Relaxed structures: P4/mmm MnGa(110) on P4/nmm BiOF(001)

1 cell of MnGa(110) on 2 of BiOF(001), with [1-10] along [100]; the film is strained by +2.4% and −4.7% in the plane and +1.2% along its normal. The learned potential PET-MAD placed the film on the substrate, for up to three pairs of terminations. DFT then relaxed up to 6 Å on each side of the interface, with the rest of the substrate held and the rest of the film rigid, and the same atoms of each slab alone.

The interface (12 Bi, 12 F, 12 Ga, 12 Mn and 12 O atoms), relaxed in r2SCAN+rVV10:
60
Lattice="3.7289 0 0 0 7.4578 0 0 0 43.2" pbc="T T F"
F 2.001 0.173 7.232
F 2.001 3.902 7.232
Bi 3.627 1.746 8.056
Bi 3.627 5.475 8.056
O 1.844 1.847 9.364
O 3.713 3.707 9.363
O 1.844 5.576 9.364
O 3.713 7.436 9.363
Bi 1.819 3.669 10.652
Bi 1.819 7.398 10.652
F 0.049 1.938 11.525
F 0.049 5.666 11.525
F 1.864 0 13.405
F 1.864 3.729 13.405
Bi 0 1.864 14.255
Bi 0 5.593 14.255
O 0 0 15.553
O 1.864 1.864 15.553
O 0 3.729 15.553
O 1.864 5.593 15.553
Bi 1.864 0 16.85
Bi 1.864 3.729 16.85
F 0 1.864 17.7
F 0 5.593 17.7
F 1.873 0.047 19.568
F 1.874 3.776 19.567
Bi 3.716 1.874 20.414
Bi 3.717 5.603 20.415
O 3.721 0.022 21.704
O 1.854 1.886 21.705
O 3.721 3.75 21.705
O 1.855 5.614 21.706
Bi 1.858 0.018 22.987
Bi 1.857 3.747 22.986
F 3.693 1.899 23.862
F 3.698 5.631 23.861
Mn 3.671 1.91 25.964
Mn 3.671 5.639 25.963
Ga 1.806 0.046 26.256
Ga 1.806 3.775 26.255
Ga 3.668 0.047 28.11
Mn 1.803 1.912 28.136
Ga 3.668 3.776 28.11
Mn 1.803 5.64 28.136
Ga 1.802 0.048 30.107
Mn 3.666 1.913 30.134
Ga 1.802 3.777 30.107
Mn 3.666 5.642 30.134
Ga 3.666 0.048 32.089
Mn 1.802 1.913 32.089
Ga 3.666 3.777 32.089
Mn 1.802 5.642 32.089
Ga 1.802 0.048 34.069
Mn 3.666 1.913 34.069
Ga 1.802 3.777 34.069
Mn 3.666 5.642 34.069
Ga 3.666 0.048 36.05
Mn 1.802 1.913 36.05
Ga 3.666 3.777 36.05
Mn 1.802 5.642 36.05

The strained slab of P4/mmm MnGa(110) alone (12 Ga and 12 Mn atoms), relaxed in r2SCAN+rVV10:
24
Lattice="3.7289 0 0 0 7.4578 0 0 0 23.04" pbc="T T F"
Mn 3.659 1.915 6.493
Mn 3.659 5.644 6.493
Ga 1.794 0.05 6.558
Ga 1.794 3.779 6.558
Ga 3.658 0.051 8.543
Ga 3.658 3.779 8.543
Mn 1.794 1.915 8.563
Mn 1.794 5.644 8.563
Ga 1.794 0.05 10.536
Ga 1.794 3.779 10.536
Mn 3.658 1.915 10.561
Mn 3.658 5.644 10.561
Ga 3.658 0.05 12.51
Mn 1.794 1.915 12.51
Ga 3.658 3.779 12.51
Mn 1.794 5.644 12.51
Ga 1.794 0.05 14.49
Mn 3.658 1.915 14.49
Ga 1.794 3.779 14.49
Mn 3.658 5.644 14.49
Ga 3.658 0.05 16.471
Mn 1.794 1.915 16.471
Ga 3.658 3.779 16.471
Mn 1.794 5.644 16.471
